Relaxed surfaces of TaCo3 (P63/mmc)

Miller indices refer to the conventional cell with roughly a = 5.1 Å, c = 4.1 Å. A slab's termination, or an adsorbate's site, needn't be the most stable one. Unless it was free, the lattice is the bulk crystal's, which may come from another functional.

A (0001) slab (36 Co and 12 Ta atoms), relaxed in r2SCAN:
48
Lattice="5.1244 0 0 0 8.9809 0 0 0 25.2627" pbc="T T F"
Co 1.263 0.644 7.433
Co 3.862 0.644 7.433
Co 2.562 2.906 7.393
Co 1.3 5.134 7.433
Co 3.825 5.134 7.433
Co 0 7.397 7.393
Ta 0 2.859 7.566
Ta 2.562 7.349 7.566
Co 0 1.443 9.53
Ta 2.562 1.539 9.535
Co 1.336 3.796 9.469
Co 3.789 3.796 9.469
Co 2.562 5.934 9.53
Ta 0 6.029 9.535
Co 1.226 8.286 9.469
Co 3.898 8.286 9.469
Co 1.235 0.707 11.584
Co 3.89 0.707 11.584
Ta 0 2.977 11.605
Co 2.562 3.074 11.585
Co 1.328 5.197 11.584
Co 3.797 5.197 11.584
Ta 2.562 7.467 11.605
Co 0 7.565 11.585
Co 0 1.416 13.677
Ta 2.562 1.514 13.658
Co 1.328 3.784 13.679
Co 3.797 3.784 13.679
Co 2.562 5.907 13.677
Ta 0 6.004 13.658
Co 1.235 8.274 13.679
Co 3.89 8.274 13.679
Ta 0 2.952 15.728
Co 2.562 3.047 15.732
Ta 2.562 7.442 15.728
Co 0 7.538 15.732
Co 1.226 0.695 15.793
Co 3.898 0.695 15.793
Co 1.336 5.185 15.793
Co 3.789 5.185 15.793
Ta 2.562 1.632 17.696
Ta 0 6.122 17.696
Co 1.3 3.847 17.829
Co 3.825 3.847 17.829
Co 1.263 8.337 17.829
Co 3.862 8.337 17.829
Co 0 1.584 17.869
Co 2.562 6.075 17.869

A (10-10) slab (24 Co and 8 Ta atoms, net moment 1 μB), relaxed in r2SCAN:
32
Lattice="4.1451 0 0 0 5.1244 0 0 0 31.4847" pbc="T T F"
Co 1.036 1.296 7.413
Co 1.036 3.829 7.413
Co 3.109 0 8.009
Ta 3.109 2.562 8.353
Ta 1.036 0 9.608
Co 1.036 2.562 9.836
Co 3.109 1.322 10.554
Co 3.109 3.802 10.554
Co 1.036 1.331 11.926
Co 1.036 3.793 11.926
Co 3.109 2.562 12.682
Ta 3.109 0 12.788
Ta 1.036 2.562 14.213
Co 1.036 0 14.304
Co 3.109 1.22 15.056
Co 3.109 3.904 15.056
Co 1.036 1.22 16.429
Co 1.036 3.904 16.429
Co 3.109 0 17.181
Ta 3.109 2.562 17.272
Ta 1.036 0 18.697
Co 1.036 2.562 18.802
Co 3.109 1.331 19.558
Co 3.109 3.793 19.558
Co 1.036 1.322 20.93
Co 1.036 3.802 20.93
Co 3.109 2.562 21.649
Ta 3.109 0 21.876
Ta 1.036 2.562 23.132
Co 1.036 0 23.475
Co 3.109 1.296 24.071
Co 3.109 3.829 24.071

A (20-21) slab (72 Co and 24 Ta atoms), relaxed in r2SCAN:
96
Lattice="9.7461 0 0 -2.6944 9.9828 0 0 0 25.1903" pbc="T T F"
Co 6.762 0.433 7.443
Co 5.414 5.424 7.443
Co 1.091 3.037 7.517
Co 6.012 2.971 7.52
Co -0.256 8.028 7.517
Co 4.665 7.963 7.52
Ta 1.878 0.572 7.682
Co 9.103 1.258 7.749
Co 8.389 3.798 7.675
Ta 0.53 5.564 7.682
Co 7.756 6.25 7.749
Co 7.042 8.789 7.675
Co 4.392 1.292 8.019
Ta 3.512 3.719 7.982
Co 3.045 6.283 8.019
Ta 2.164 8.71 7.982
Co 7.303 2.043 9.354
Co 5.956 7.035 9.354
Co 2.531 2.033 9.517
Co 1.824 4.648 9.513
Ta 6.682 4.551 9.498
Co 1.184 7.025 9.517
Ta 5.335 9.543 9.498
Co 0.476 9.639 9.513
Ta 0.008 2.787 9.738
Ta -1.339 7.779 9.738
Co 5.581 0.33 9.831
Co 4.902 2.747 9.843
Co 4.233 5.321 9.831
Co 3.555 7.739 9.843
Co 0.785 0.315 9.896
Co -0.562 5.307 9.896
Co 3.806 1.114 11.392
Co 2.459 6.105 11.392
Co 8.731 1.069 11.454
Ta 3.162 3.629 11.476
Co 8.037 3.683 11.462
Co 7.384 6.061 11.454
Ta 1.815 8.62 11.476
Co 6.69 8.675 11.462
Co 1.382 1.774 11.741
Co 0.035 6.765 11.741
Ta 6.265 1.843 11.794
Co 0.684 4.37 11.75
Ta 4.918 6.834 11.794
Co -0.663 9.361 11.75
Co 5.64 4.347 11.865
Co 4.292 9.339 11.865
Co 0.265 0.159 13.325
Co -1.082 5.15 13.325
Co 5.22 0.137 13.44
Ta -0.361 2.663 13.396
Co 4.523 2.732 13.449
Co 3.873 5.128 13.44
Ta -1.708 7.655 13.396
Co 3.176 7.724 13.449
Co 7.614 0.823 13.728
Ta 2.743 0.877 13.714
Co 6.92 3.437 13.736
Co 6.267 5.814 13.728
Ta 1.396 5.869 13.714
Co 5.572 8.428 13.736
Co 2.098 3.392 13.798
Co 0.751 8.384 13.798
Co 1.003 1.759 15.347
Co 5.12 4.191 15.295
Co -0.344 6.75 15.347
Co 3.773 9.182 15.295
Co 0.324 4.177 15.36
Co -1.023 9.168 15.36
Ta 5.896 1.719 15.452
Ta 4.549 6.71 15.452
Co 3.373 2.473 15.673
Co 2.734 4.85 15.677
Ta 7.621 4.946 15.693
Co 2.026 7.465 15.673
Co 1.387 9.842 15.677
Ta 6.274 9.938 15.693
Co 8.347 2.463 15.836
Co 7 7.454 15.836
Ta 2.393 0.787 17.209
Co 1.512 3.214 17.171
Ta 1.046 5.779 17.209
Co 0.165 8.206 17.171
Co 6.547 3.248 17.442
Co 5.2 8.239 17.442
Co 7.262 0.709 17.515
Ta 4.027 3.934 17.509
Co 5.915 5.7 17.515
Ta 2.68 8.925 17.509
Co -0.107 1.535 17.67
Co 4.814 1.469 17.674
Co -0.857 4.073 17.748
Co -1.455 6.526 17.67
Co 3.467 6.461 17.674
Co -2.204 9.065 17.748

A (11-20) slab (24 Co and 8 Ta atoms), relaxed in r2SCAN:
32
Lattice="4.1451 0 0 0 8.9809 0 0 0 25.0082" pbc="T T F"
Co 1.036 3.877 7.516
Co 3.109 5.104 7.516
Co 3.109 3.05 8.563
Co 1.036 5.931 8.563
Ta 1.036 1.495 8.808
Ta 3.109 7.486 8.808
Co 1.036 3.763 9.886
Co 3.109 5.217 9.886
Co 3.109 0.698 9.967
Co 1.036 8.283 9.967
Co 1.036 1.426 11.221
Ta 3.109 2.951 11.199
Ta 1.036 6.03 11.199
Co 3.109 7.554 11.221
Co 3.109 0.702 12.469
Co 1.036 3.788 12.539
Co 3.109 5.193 12.539
Co 1.036 8.279 12.469
Ta 1.036 1.54 13.809
Co 3.109 3.064 13.787
Co 1.036 5.917 13.787
Ta 3.109 7.441 13.809
Co 1.036 3.792 15.041
Co 3.109 5.189 15.041
Co 3.109 0.727 15.122
Co 1.036 8.254 15.122
Ta 3.109 2.996 16.2
Ta 1.036 5.985 16.2
Co 1.036 1.44 16.445
Co 3.109 7.541 16.445
Co 3.109 0.614 17.492
Co 1.036 8.367 17.492
